Relaxed point defects in Sb16Se21S3 (P-1)

Each is one defect in a periodic cell, named by the atoms that it adds and removes. Nearby atoms may have rearranged, and its site needn't be the most stable one. Unless it was free, the lattice is the bulk crystal's, which may come from another functional.

One interstitial F atom (FS6Sb32Se42, charge -1), loosely relaxed in r2SCAN+rVV10:
81
Lattice="14.0461 -0.0598 -0.0015 -5.0119 13.1232 -0.0068 4.5357 6.5214 11.9805" pbc="T T T"
Sb 10.411 1.304 0.314
Sb -1.449 4.613 0.344
Sb 0.789 7.801 0.324
Sb 3.314 11.001 0.285
S 2.703 1.74 0.559
Se 5.152 4.909 0.639
Se 7.425 8.125 0.668
Se 9.639 11.403 0.654
F 0.158 13.176 1.273
Se 10.346 3.687 1.522
Se 0.872 10.223 1.49
Se 3.158 13.564 1.509
Se -1.487 7.011 1.562
Sb 14.304 1.028 1.67
Sb 2.446 4.244 1.658
Sb 4.677 7.544 1.747
Sb 7.015 10.87 1.733
Se 13.872 3.678 2.494
Se 2.068 6.968 2.507
Se 6.629 13.531 2.486
Se 4.338 10.264 2.557
Se 5.736 2.094 3.517
Se 7.999 5.358 3.501
Se -1.556 11.89 3.522
S 10.283 8.576 3.648
Sb 8.356 2.709 4.239
Sb 1.036 12.541 4.152
Sb 10.635 5.999 4.307
Sb 12.82 9.143 4.297
Se -2.804 15.212 4.412
Se 4.443 5.333 4.469
Se 6.745 8.61 4.452
Se 9.006 11.872 4.451
Se 1.528 9.764 5.287
Se 3.853 13.052 5.298
Se 11.081 3.25 5.357
S 13.178 6.571 5.455
Sb 6.692 6.231 5.671
Sb 9 9.445 5.666
Sb 11.184 12.777 5.658
Sb -0.593 16.086 5.665
Sb 14.144 3.535 6.338
Sb 2.31 6.859 6.321
Sb 4.532 10.167 6.318
Sb 6.812 13.388 6.307
S 0.365 13.044 6.485
Se 2.489 16.368 6.637
Se 9.698 6.563 6.663
Se 12.01 9.828 6.675
Se 16.375 4.392 7.55
Se 4.526 7.73 7.504
Se 6.795 10.993 7.51
Se 9.103 14.273 7.499
Sb 2.87 13.625 7.633
Sb 12.45 7.123 7.743
Sb 0.729 10.464 7.663
Sb 5.213 16.896 7.75
S 3.243 11.028 8.32
Se 15.071 7.709 8.458
Se 5.539 14.255 8.465
Se 7.841 17.543 8.482
Se 9.211 9.27 9.539
Se 11.473 12.601 9.45
Se -0.298 15.912 9.463
Se 6.969 6.065 9.55
Sb 6.623 8.701 10.19
Sb 8.889 11.838 10.179
Sb -0.546 18.596 10.202
Sb 11.128 15.289 10.289
Se 10.481 6.036 10.379
Se 12.754 9.278 10.427
Se 15.027 12.562 10.395
Se 3.244 15.888 10.438
Se 3.821 8.204 11.314
Se 6.097 11.483 11.303
Se 8.333 14.774 11.374
S 10.615 17.908 11.493
Sb 12.782 11.654 11.583
Sb 15.089 14.959 11.61
Sb 10.704 8.153 11.95
Sb 3.575 18.21 11.948

One interstitial F atom (FS6Sb32Se42, charge +1), loosely relaxed in r2SCAN+rVV10:
81
Lattice="14.0461 -0.0598 -0.0015 -5.0119 13.1232 -0.0068 4.5357 6.5214 11.9805" pbc="T T T"
Sb -1.444 4.358 0.26
Sb 0.999 7.829 0.315
Sb 10.308 1.176 0.383
Sb 3.074 11.102 0.392
S 2.772 1.623 0.551
Se 5.159 4.805 0.633
Se 7.469 8.059 0.601
Se 9.693 11.281 0.593
Se 10.337 3.585 1.527
Se 0.833 10.227 1.546
Se 3.044 13.507 1.586
Sb 14.266 0.896 1.703
Sb 2.477 4.152 1.673
Sb 6.977 10.771 1.707
Se -1.133 6.7 1.794
Sb 4.713 7.53 1.752
S 11.19 7.92 1.938
Se 13.878 3.531 2.477
Se 2.143 6.897 2.522
Se 4.369 10.205 2.534
Se 6.637 13.431 2.506
Se 5.693 2.159 3.476
Se 8.034 5.418 3.508
Se -1.511 11.967 3.516
Sb 8.281 2.759 4.218
Sb 1.117 12.657 4.233
F 10.088 8.841 4.321
Sb 10.649 5.92 4.438
Sb 12.962 9.326 4.397
Se -2.838 15.283 4.431
Se 4.449 5.424 4.474
Se 6.822 8.697 4.494
Se 9.027 11.896 4.511
Se 1.439 9.873 5.285
Se 3.824 13.141 5.298
Se 11.02 3.382 5.351
S 13.259 6.588 5.53
Sb 6.714 6.294 5.666
Sb 11.226 12.84 5.663
Sb -0.62 16.164 5.657
Sb 8.975 9.547 5.833
Sb 14.087 3.648 6.334
Sb 2.308 6.941 6.327
Sb 4.588 10.197 6.35
Sb 6.9 13.431 6.352
S 0.355 13.149 6.535
Se 2.463 16.439 6.632
Se 9.702 6.664 6.723
Se 11.988 9.91 6.725
Se 16.333 4.495 7.501
Se 4.563 7.791 7.534
Se 9.125 14.339 7.525
Se 6.757 11.089 7.607
Sb 2.858 13.74 7.635
Sb 0.709 10.58 7.735
Sb 12.503 7.179 7.79
Sb 5.182 17.006 7.812
S 3.216 11.091 8.292
Se 15.113 7.827 8.492
Se 5.537 14.363 8.451
Se 7.809 17.585 8.517
Se -0.456 15.891 9.146
Se 6.914 5.981 9.496
Se 9.161 9.258 9.501
Se 11.491 12.544 9.46
Sb 6.525 8.631 10.246
Sb 8.879 11.924 10.221
Sb 11.121 15.225 10.201
Sb -0.737 18.444 10.185
Se 10.471 5.968 10.466
Se 12.696 9.227 10.48
Se 15.062 12.492 10.506
Se 3.23 15.822 10.528
Se 3.813 8.072 11.328
Se 6.106 11.401 11.326
Se 8.374 14.687 11.362
S 10.747 17.828 11.412
Sb 14.838 15.031 11.493
Sb 12.789 11.659 11.649
Sb 10.472 8.373 11.657
Sb 3.228 18.211 11.664

One interstitial F atom (FS6Sb32Se42, charge +3), loosely relaxed in r2SCAN+rVV10:
81
Lattice="14.0461 -0.0598 -0.0015 -5.0119 13.1232 -0.0068 4.5357 6.5214 11.9805" pbc="T T T"
Sb 10.404 0.925 0.108
Sb -1.024 4.094 0.085
Sb 3.093 11.08 0.236
S 2.85 1.637 0.548
Sb 0.694 7.971 0.49
Se 5.224 4.855 0.55
Se 9.728 11.342 0.585
Se 7.369 8.244 0.665
Se 10.925 5.75 1.175
Se 3.169 13.457 1.438
F -0.921 7.754 1.618
Se 0.913 10.351 1.551
Se 10.791 3.309 1.655
Sb 2.571 4.235 1.73
Sb 6.884 10.783 1.718
Sb 14.389 0.95 1.761
Sb 4.616 7.576 1.786
Se 6.645 13.699 2.424
Se 14.045 3.669 2.456
Se 2.063 6.912 2.548
Se 4.329 10.231 2.486
Se 5.807 2.042 3.441
Se 8.079 5.316 3.452
Se -1.453 11.918 3.467
S 10.398 8.579 3.582
Sb 8.399 2.702 4.233
Sb 10.726 5.992 4.35
Sb 12.883 9.165 4.283
Sb 1.153 12.488 4.264
Se 6.79 8.642 4.395
Se 9.033 11.937 4.387
Se -2.783 15.249 4.391
Se 4.485 5.335 4.451
Se 11.125 3.282 5.368
S 13.201 6.588 5.442
Se 1.62 9.772 5.353
Se 3.921 13.043 5.369
Sb 9.058 9.478 5.545
Sb 6.769 6.235 5.58
Sb 11.253 12.779 5.571
Sb -0.496 16.048 5.581
Sb 14.191 3.564 6.379
Sb 2.419 6.816 6.375
Sb 4.554 10.186 6.408
Sb 6.866 13.402 6.385
S 0.412 13.061 6.535
Se 9.728 6.607 6.647
Se 2.526 16.36 6.625
Se 12.084 9.866 6.663
Se 4.612 7.703 7.541
Se 6.892 10.999 7.533
Se 9.178 14.297 7.516
Se 16.454 4.368 7.59
Sb 12.488 7.158 7.734
Sb 0.771 10.453 7.702
Sb 2.939 13.658 7.685
Sb 5.267 16.936 7.759
S 3.307 11.032 8.415
Se 15.1 7.715 8.49
Se 5.578 14.304 8.534
Se 7.879 17.587 8.502
Se 11.482 12.684 9.424
Se 7.049 5.989 9.465
Se 9.282 9.261 9.474
Se -0.277 15.802 9.463
Sb 8.846 11.898 10.122
Sb -0.493 18.436 10.088
Sb 6.702 8.685 10.208
Sb 10.926 15.283 10.257
Se 10.519 6.018 10.407
Se 12.731 9.354 10.513
Se 3.221 15.903 10.595
Se 15.005 12.508 10.77
Se 3.957 8.051 11.313
Se 6.217 11.4 11.312
Se 8.356 14.648 11.321
S 10.646 17.979 11.444
Sb 10.573 8.354 11.693
Sb 12.441 11.734 11.655
Sb 14.914 15.235 11.744
Sb 3.329 18.317 11.705

One interstitial F atom (FS6Sb32Se42, atomic moments summing to 0.7 μB), loosely relaxed in r2SCAN+rVV10:
81
Lattice="14.0461 -0.0598 -0.0015 -5.0119 13.1232 -0.0068 4.5357 6.5214 11.9805" pbc="T T T"
Sb 10.278 1.294 0.314
Sb -1.493 4.661 0.282
Sb 0.796 7.893 0.349
Sb 3.051 11.17 0.318
S 2.806 1.709 0.544
Se 5.181 4.876 0.614
Se 7.437 8.113 0.649
Se 9.709 11.402 0.654
Se 10.338 3.672 1.505
Se 0.836 10.32 1.523
Se 3.044 13.568 1.542
Se -1.472 7.041 1.55
Sb 2.455 4.285 1.657
Sb 7.009 10.826 1.715
Sb 14.155 1.086 1.788
Sb 4.662 7.629 1.753
Se 13.865 3.738 2.451
Se 2.076 6.986 2.503
Se 4.354 10.287 2.49
Se 6.585 13.504 2.458
Se 5.741 2.066 3.532
Se 8.003 5.347 3.5
Se -1.535 11.893 3.473
S 10.269 8.555 3.664
Sb 8.39 2.706 4.265
Sb 10.651 5.94 4.325
Sb 12.794 9.074 4.298
Sb 1.13 12.495 4.254
Se 6.72 8.617 4.44
Se -2.669 15.221 4.434
Se 4.45 5.356 4.468
Se 9.035 11.79 4.517
F 8.474 14.712 4.614
Se 11.051 3.249 5.305
Se 1.513 9.759 5.306
Se 3.797 13.045 5.294
S 13.177 6.587 5.403
Sb 6.703 6.241 5.641
Sb 8.98 9.376 5.686
Sb 11.405 12.585 5.691
Sb -0.488 16.124 5.69
Sb 14.347 3.155 5.872
Sb 7.131 13.284 6.095
Sb 2.335 6.755 6.364
Sb 4.559 10.15 6.352
S 0.287 13.026 6.514
Se 11.966 9.869 6.649
Se 9.708 6.502 6.685
Se 2.517 16.388 6.66
Se 4.518 7.72 7.545
Se 6.797 10.991 7.547
Se 16.34 4.337 7.562
Se 9.091 14.284 7.57
Sb 12.508 6.951 7.746
Sb 0.734 10.467 7.675
Sb 3.027 13.644 7.694
Sb 5.344 16.832 7.731
S 3.249 11.032 8.343
Se 5.598 14.214 8.416
Se 7.885 17.516 8.415
Se 15.065 7.669 8.488
Se 11.473 12.62 9.446
Se 6.912 6.091 9.489
Se 9.174 9.321 9.474
Se -0.329 15.942 9.487
Sb 8.869 11.986 10.21
Sb 6.534 8.752 10.268
Sb 11.099 15.334 10.283
Sb -0.72 18.586 10.275
Se 10.474 6.049 10.435
Se 12.696 9.284 10.443
Se 15.008 12.594 10.406
Se 3.216 15.941 10.445
Se 6.116 11.504 11.291
Se 8.368 14.741 11.342
Se 3.816 8.218 11.356
S 10.777 17.878 11.415
Sb 10.447 8.451 11.645
Sb 12.745 11.717 11.594
Sb 15.008 15.012 11.647
Sb 3.212 18.334 11.623

One interstitial F atom (FS6Sb32Se42, charge +2, atomic moments summing to 0.7 μB), loosely relaxed in r2SCAN+rVV10:
81
Lattice="14.0461 -0.0598 -0.0015 -5.0119 13.1232 -0.0068 4.5357 6.5214 11.9805" pbc="T T T"
Sb -1.446 4.478 0.237
Sb 1.037 7.971 0.271
Sb 10.318 1.294 0.375
Sb 3.109 11.234 0.363
S 2.809 1.722 0.55
Se 5.225 4.922 0.635
Se 7.586 8.162 0.575
Se 9.765 11.339 0.576
Se 10.374 3.685 1.529
Se 0.896 10.331 1.529
Se 3.082 13.609 1.594
Sb 14.303 1.027 1.71
Sb 2.539 4.27 1.662
Se -1.129 6.828 1.736
Sb 7.016 10.899 1.723
Sb 4.751 7.658 1.771
S 11.112 7.982 1.843
Se 13.916 3.654 2.446
Se 2.176 7.012 2.48
Se 4.41 10.326 2.52
Se 6.668 13.532 2.5
Se 5.647 2.058 3.488
Se 7.977 5.32 3.519
Se -1.558 11.886 3.541
Sb 8.221 2.685 4.228
Sb 1.049 12.532 4.247
F 10.131 8.72 4.374
Se -2.902 15.211 4.411
Se 4.388 5.347 4.468
Sb 10.602 5.856 4.5
Se 6.789 8.606 4.466
Sb 12.833 9.236 4.472
Se 8.987 11.806 4.499
Se 1.341 9.759 5.309
Se 3.794 13.018 5.327
Se 10.963 3.325 5.362
S 13.161 6.511 5.558
Sb -0.681 16.086 5.629
Sb 6.661 6.213 5.667
Sb 11.163 12.783 5.676
Sb 8.906 9.477 5.836
Sb 14.038 3.558 6.366
Sb 2.275 6.843 6.367
Sb 4.51 10.132 6.357
Sb 6.834 13.358 6.351
S 0.331 13.042 6.557
Se 2.413 16.329 6.649
Se 9.629 6.573 6.776
Se 11.926 9.857 6.803
Se 16.291 4.39 7.545
Se 4.514 7.698 7.547
Se 9.075 14.256 7.533
Se 6.718 11 7.578
Sb 2.811 13.607 7.656
Sb 12.423 7.064 7.84
Sb 0.624 10.46 7.759
Sb 5.089 16.909 7.824
S 3.162 10.981 8.317
Se 15.04 7.715 8.515
Se 5.505 14.277 8.469
Se 7.749 17.506 8.538
Se -0.396 16.017 9.192
Se 6.961 6.088 9.512
Se 9.223 9.351 9.503
Se 11.537 12.652 9.471
Sb 6.604 8.779 10.243
Sb 8.938 12.014 10.214
Sb 11.14 15.371 10.225
Sb -0.685 18.623 10.208
Se 10.506 6.069 10.476
Se 12.738 9.315 10.496
Se 15.089 12.603 10.501
Se 3.252 15.914 10.545
Se 3.865 8.2 11.327
Se 6.158 11.504 11.315
Se 8.416 14.787 11.373
Sb 14.873 15.113 11.447
S 10.8 17.925 11.413
Sb 10.515 8.462 11.681
Sb 12.788 11.761 11.653
Sb 3.248 18.328 11.675

One interstitial O atom (OS6Sb32Se42, charge -2), loosely relaxed in r2SCAN+rVV10:
81
Lattice="14.0461 -0.0598 -0.0015 -5.0119 13.1232 -0.0068 4.5357 6.5214 11.9805" pbc="T T T"
Sb 10.646 1.003 0.263
Sb 6.453 1.892 0.289
Sb -1.37 4.698 0.252
Sb 8.453 4.689 0.295
Sb 3.031 11.023 0.257
Sb 0.841 7.842 0.37
S 2.749 1.699 0.536
Se 5.113 4.909 0.543
Se 7.383 8.181 0.621
Se 9.682 11.39 0.651
O 7.55 3.23 1.507
Se 0.819 10.257 1.544
Se 10.566 3.643 1.559
Sb 2.51 4.292 1.639
Se -1.437 7.041 1.571
Se 3.15 13.355 1.571
Sb 14.367 1.051 1.68
Sb 4.73 7.565 1.673
Sb 6.994 10.788 1.717
Se 13.917 3.692 2.454
Se 2.103 6.956 2.507
Se 4.347 10.228 2.473
Se 6.686 13.523 2.536
Se 5.546 2.02 3.504
Se 7.983 5.519 3.509
Se -1.555 11.923 3.542
Sb 8.076 2.858 3.661
S 10.275 8.607 3.675
Sb 12.757 9.217 4.312
Sb 1.084 12.466 4.264
Sb 10.684 6.012 4.353
Se -2.845 15.233 4.418
Se 4.45 5.332 4.459
Se 6.746 8.638 4.461
Se 9 11.887 4.464
Se 11.131 3.251 5.339
Se 1.49 9.785 5.337
Se 3.85 13.013 5.294
S 13.159 6.593 5.491
Sb 6.62 6.292 5.737
Sb 8.978 9.481 5.707
Sb 11.152 12.821 5.702
Sb -0.694 16.143 5.742
Sb 13.964 3.605 6.267
Sb 4.457 10.276 6.279
Sb 6.763 13.432 6.286
Sb 2.347 6.829 6.366
Se 2.503 16.352 6.435
S 0.345 13.036 6.554
Se 9.699 6.589 6.691
Se 11.982 9.871 6.701
Se 9.042 14.331 7.441
Se 16.368 4.385 7.534
Se 4.543 7.726 7.511
Se 6.746 11.033 7.48
Sb 2.831 13.758 7.576
Sb 0.756 10.497 7.735
Sb 5.096 16.919 7.673
Sb 12.426 7.111 7.79
S 3.237 11.063 8.326
Se 5.504 14.296 8.443
Se 15.082 7.694 8.491
Se 7.785 17.564 8.468
Se 6.956 6.054 9.487
Se 9.234 9.276 9.502
Se 11.518 12.578 9.473
Se -0.296 15.847 9.456
Sb 8.978 11.894 10.059
Sb 11.144 15.089 10.145
Sb 6.731 8.766 10.172
Sb -0.643 18.52 10.243
Se 15.111 12.534 10.44
Se 3.237 15.905 10.44
Se 10.529 5.972 10.474
Se 12.696 9.313 10.484
Se 3.777 8.189 11.341
Se 6.106 11.48 11.289
Se 8.34 14.726 11.313
S 10.671 18.063 11.503
Sb 15.092 14.844 11.607
Sb 3.353 18.284 11.619

One interstitial O atom (OS6Sb32Se42), loosely relaxed in r2SCAN+rVV10:
81
Lattice="14.0461 -0.0598 -0.0015 -5.0119 13.1232 -0.0068 4.5357 6.5214 11.9805" pbc="T T T"
O 1.193 5.175 0.319
Sb 10.354 1.26 0.396
Sb 3.086 11.135 0.382
S 2.694 1.921 0.469
Sb -1.249 4.604 0.47
Se 4.978 4.854 0.532
Sb 0.888 7.695 0.507
Se 7.449 8.074 0.697
Se 9.753 11.396 0.686
Se 10.387 3.664 1.504
Se 0.862 10.253 1.519
Se 3.066 13.551 1.567
Sb 14.334 1.011 1.688
Se -1.452 7.011 1.668
Sb 4.752 7.561 1.745
Sb 2.29 4.401 1.829
Sb 7.031 10.84 1.761
Se 4.405 10.237 2.516
Se 6.681 13.496 2.506
Se 13.804 3.599 2.7
Se 2.138 7.059 2.717
Se 5.716 2.064 3.5
Se 7.992 5.351 3.488
Se -1.527 11.931 3.505
S 10.318 8.58 3.615
Sb 8.326 2.715 4.213
Sb 1.09 12.515 4.227
Sb 10.695 5.966 4.31
Sb 12.844 9.165 4.276
Se 4.44 5.321 4.503
Se 6.748 8.653 4.517
Se 8.981 11.885 4.529
Se -2.813 15.23 4.453
Se 11.087 3.25 5.387
S 13.151 6.596 5.448
Se 1.533 9.766 5.356
Se 3.827 13.069 5.361
Sb 6.716 6.237 5.65
Sb 9.095 9.4 5.625
Sb 11.205 12.774 5.654
Sb -0.573 16.062 5.671
Sb 14.159 3.572 6.385
Sb 2.319 6.798 6.387
Sb 4.383 10.177 6.392
Sb 6.765 13.526 6.404
S 0.358 13.053 6.537
Se 9.692 6.592 6.626
Se 11.989 9.845 6.639
Se 2.474 16.374 6.625
Se 4.502 7.723 7.547
Se 9.094 14.317 7.539
Se 16.388 4.375 7.633
Sb 0.667 10.446 7.72
Se 6.694 11.062 7.674
Sb 2.786 13.695 7.66
Sb 12.429 7.131 7.758
Sb 5.198 16.992 7.766
S 3.138 11.032 8.369
Se 15.035 7.706 8.496
Se 5.502 14.396 8.519
Se 7.817 17.591 8.508
Se 9.21 9.278 9.39
Se 6.941 5.913 9.479
Se 11.612 12.636 9.452
Se -0.286 15.878 9.539
Sb 6.522 8.681 10.11
Sb 8.92 11.999 10.073
Se 6.086 11.477 10.159
Sb 11.151 15.263 10.309
Sb -0.667 18.508 10.291
Se 10.507 6.016 10.443
Se 12.71 9.262 10.465
Se 15.093 12.532 10.503
Se 3.264 15.835 10.532
Se 3.862 8.22 11.328
Se 8.362 14.673 11.362
S 10.803 17.867 11.468
Sb 10.434 8.455 11.595
Sb 12.806 11.689 11.624
Sb 3.264 18.253 11.621
Sb 15.07 14.918 11.708

One interstitial O atom (OS6Sb32Se42, charge +2), loosely relaxed in r2SCAN+rVV10:
81
Lattice="14.0461 -0.0598 -0.0015 -5.0119 13.1232 -0.0068 4.5357 6.5214 11.9805" pbc="T T T"
Sb 10.344 1.442 0.3
O 1.124 5.421 0.324
Sb 3.079 11.229 0.329
S 3.163 1.609 0.449
Sb -1.297 4.728 0.418
Sb 0.952 7.625 0.431
Se 5.149 4.896 0.564
Se 7.412 8.184 0.715
Se 9.755 11.486 0.76
Se 10.401 3.769 1.524
Se -1.497 7.178 1.504
Se 0.916 10.354 1.498
Se 3.208 13.64 1.564
Sb 14.287 1.063 1.775
Sb 4.848 7.672 1.766
Sb 7.059 10.93 1.806
Sb 2.135 4.645 1.876
Se 4.444 10.321 2.485
Se 6.745 13.621 2.471
Se 13.754 3.763 2.706
Se 2.071 7.168 2.742
Se 5.689 2.023 3.482
Se 7.942 5.294 3.482
Se -1.561 11.875 3.503
S 10.263 8.453 3.581
Sb 8.267 2.614 4.207
Sb 1.036 12.431 4.209
Sb 10.59 5.933 4.277
Sb 12.853 9.041 4.284
Se -2.851 15.218 4.444
Se 4.382 5.275 4.478
Se 6.691 8.603 4.513
Se 8.942 11.786 4.54
Se 1.45 9.726 5.317
Se 3.808 12.995 5.345
Se 11.114 3.085 5.431
S 13.112 6.555 5.436
Sb 6.649 6.181 5.632
Sb 9.088 9.313 5.597
Sb 11.172 12.741 5.634
Sb -0.606 16.018 5.656
Sb 14.144 3.527 6.383
Sb 2.318 6.744 6.412
Sb 4.34 10.056 6.374
Sb 6.677 13.56 6.431
S 0.311 13.003 6.515
Se 11.936 9.801 6.602
Se 2.462 16.309 6.61
Se 9.663 6.443 6.65
Se 9.058 14.287 7.531
Se 16.367 4.338 7.647
Se 4.494 7.647 7.589
Se 6.708 10.83 7.589
Sb 2.734 13.599 7.635
Sb 12.396 7.086 7.746
Sb 0.61 10.387 7.706
Sb 5.2 16.903 7.771
S 3.084 10.96 8.339
Se 14.997 7.664 8.493
Se 7.792 17.568 8.516
Se 5.457 14.24 8.626
Se 9.42 9.36 9.396
Se 11.612 12.714 9.46
Se -0.447 15.95 9.543
Se 7.108 5.274 9.569
Se 6.103 11.071 9.879
Sb 9.065 12.018 10.12
Sb 6.847 8.517 10.181
Sb 11.04 15.324 10.312
Se 3.021 16.255 10.305
Sb -0.79 18.554 10.401
Se 12.859 9.399 10.473
Se 15.084 12.664 10.453
Se 10.539 6.14 10.584
Se 4.123 8.33 11.347
Se 8.336 14.697 11.411
S 10.877 17.981 11.457
Sb 10.545 8.619 11.695
Sb 12.838 11.767 11.663
Sb 14.951 15.027 11.666
Sb 3.39 18.568 11.972

One interstitial O atom (OS6Sb32Se42, charge -1, atomic moments summing to 0.7 μB), loosely relaxed in r2SCAN+rVV10:
81
Lattice="14.0461 -0.0598 -0.0015 -5.0119 13.1232 -0.0068 4.5357 6.5214 11.9805" pbc="T T T"
Sb 10.671 0.979 0.235
Sb 3.014 11.018 0.247
Sb 6.474 1.888 0.343
Sb -1.379 4.721 0.252
Sb 8.452 4.67 0.343
Sb 0.829 7.849 0.36
S 2.751 1.694 0.532
Se 5.163 4.873 0.568
Se 7.382 8.184 0.624
Se 9.672 11.395 0.648
O 7.592 3.195 1.549
Se 0.805 10.259 1.534
Se 10.589 3.64 1.551
Sb 2.5 4.301 1.632
Se -1.446 7.057 1.57
Se 3.175 13.333 1.562
Sb 14.36 1.042 1.667
Sb 4.712 7.564 1.671
Sb 6.998 10.796 1.706
Se 13.927 3.704 2.434
Se 4.338 10.214 2.45
Se 2.093 6.957 2.504
Se 6.68 13.529 2.53
Se 5.564 2.023 3.519
Se 7.982 5.505 3.516
Se -1.544 11.928 3.519
Sb 8.083 2.856 3.725
S 10.277 8.594 3.657
Sb 12.758 9.215 4.304
Sb 1.086 12.461 4.276
Sb 10.69 6.008 4.358
Se -2.857 15.243 4.414
Se 4.443 5.341 4.461
Se 6.734 8.644 4.453
Se 8.999 11.892 4.456
Se 11.132 3.239 5.342
Se 1.49 9.777 5.334
Se 3.865 13.012 5.3
S 13.163 6.597 5.483
Sb 6.605 6.307 5.738
Sb 8.986 9.477 5.683
Sb 11.159 12.814 5.676
Sb -0.719 16.155 5.746
Sb 13.941 3.606 6.284
Sb 4.449 10.29 6.293
Sb 6.766 13.433 6.317
Sb 2.337 6.836 6.376
Se 2.508 16.345 6.466
S 0.349 13.042 6.559
Se 9.698 6.584 6.689
Se 11.98 9.872 6.687
Se 16.368 4.385 7.539
Se 4.542 7.722 7.514
Se 6.752 11.025 7.487
Se 9.054 14.33 7.451
Sb 2.837 13.748 7.582
Sb 0.759 10.505 7.727
Sb 5.101 16.924 7.674
Sb 12.426 7.106 7.782
S 3.231 11.049 8.348
Se 15.073 7.706 8.494
Se 5.502 14.3 8.465
Se 7.794 17.58 8.496
Se 11.519 12.59 9.421
Se -0.297 15.854 9.449
Se 6.948 6.053 9.48
Se 9.232 9.264 9.456
Sb 9.01 11.86 10.115
Sb 11.164 15.099 10.148
Sb 6.729 8.747 10.171
Sb -0.65 18.527 10.23
Se 15.073 12.545 10.434
Se 3.22 15.918 10.426
Se 10.494 6.017 10.456
Se 12.666 9.329 10.498
Se 3.792 8.212 11.317
Se 6.145 11.493 11.252
Se 8.339 14.686 11.288
S 10.655 18.058 11.489
Sb 15.084 14.855 11.616
Sb 3.342 18.293 11.627

One interstitial O atom (OS6Sb32Se42, charge +1, atomic moments summing to 0.7 μB), loosely relaxed in r2SCAN+rVV10:
81
Lattice="14.0461 -0.0598 -0.0015 -5.0119 13.1232 -0.0068 4.5357 6.5214 11.9805" pbc="T T T"
O 1.198 5.155 0.252
Sb 3.09 11.14 0.349
Sb 10.334 1.274 0.37
Sb -1.281 4.623 0.438
Se 4.991 4.851 0.536
Sb 0.883 7.714 0.474
S 2.734 1.886 0.551
Se 7.455 8.076 0.691
Se 9.746 11.404 0.702
Se 10.373 3.671 1.489
Se 0.852 10.263 1.491
Se 3.069 13.554 1.547
Se -1.454 7.03 1.632
Sb 14.307 1.012 1.722
Sb 4.751 7.563 1.733
Sb 2.263 4.428 1.808
Sb 7.02 10.844 1.767
Se 4.394 10.245 2.497
Se 6.66 13.503 2.49
Se 13.787 3.619 2.671
Se 2.121 7.075 2.68
Se 5.723 2.067 3.491
Se 8.004 5.349 3.493
Se -1.523 11.925 3.516
S 10.313 8.552 3.617
Sb 8.33 2.713 4.224
Sb 1.091 12.515 4.235
Sb 10.693 5.962 4.316
Sb 12.842 9.16 4.285
Se -2.817 15.231 4.443
Se 4.436 5.327 4.489
Se 6.744 8.653 4.507
Se 8.971 11.868 4.534
Se 1.518 9.764 5.349
Se 11.099 3.223 5.394
Se 3.839 13.064 5.369
S 13.169 6.589 5.455
Sb 6.702 6.238 5.643
Sb 9.092 9.388 5.621
Sb 11.194 12.779 5.655
Sb -0.569 16.064 5.652
Sb 14.16 3.57 6.382
Sb 2.332 6.807 6.407
Sb 4.377 10.174 6.378
Sb 6.765 13.52 6.429
S 0.358 13.058 6.538
Se 9.706 6.555 6.645
Se 11.991 9.841 6.647
Se 2.479 16.368 6.632
Se 9.106 14.314 7.537
Se 16.387 4.38 7.633
Se 4.527 7.733 7.552
Se 6.708 11.01 7.643
Sb 0.666 10.447 7.717
Sb 2.782 13.676 7.66
Sb 12.442 7.125 7.759
Sb 5.222 16.978 7.766
S 3.137 11.023 8.367
Se 15.042 7.714 8.504
Se 7.825 17.584 8.516
Se 5.509 14.351 8.569
Se 9.179 9.267 9.412
Se 6.945 5.97 9.516
Se 11.607 12.632 9.455
Se -0.291 15.896 9.539
Se 6.086 11.399 10.101
Sb 8.964 12.01 10.081
Sb 6.559 8.627 10.229
Sb 11.156 15.271 10.304
Sb -0.703 18.509 10.32
Se 10.502 6.015 10.448
Se 12.701 9.274 10.453
Se 15.068 12.563 10.496
Se 3.221 15.933 10.492
Se 3.889 8.221 11.327
Se 8.363 14.669 11.344
S 10.814 17.868 11.453
Sb 10.458 8.448 11.614
Sb 12.804 11.695 11.643
Sb 15.062 14.947 11.718
Sb 3.303 18.277 11.7
